Relaxed structures from a DFT study of the gas-phase abstraction NiCl2 + H → NiCl + HCl

They can include metastable forms and fragments. Learned potentials proposed many of the starting structures.

The products' complex (2 Cl, 1 H and 1 Ni atoms, doublet), relaxed in ωB97X-D3(BJ):
4
pbc="F F F"
Ni -0.461 0.534 0.197
Cl 1.377 -0.242 -0.795
Cl -2.072 1.219 1.339
H 1.155 -1.511 -0.741

The reactants' complex (2 Cl, 1 H and 1 Ni atoms, doublet), relaxed in ωB97X-D3(BJ):
4
pbc="F F F"
Ni -0.312 -0.056 0.176
Cl 0.031 1.65 1.271
Cl -0.613 -1.758 -0.936
H 0.894 0.164 -0.51
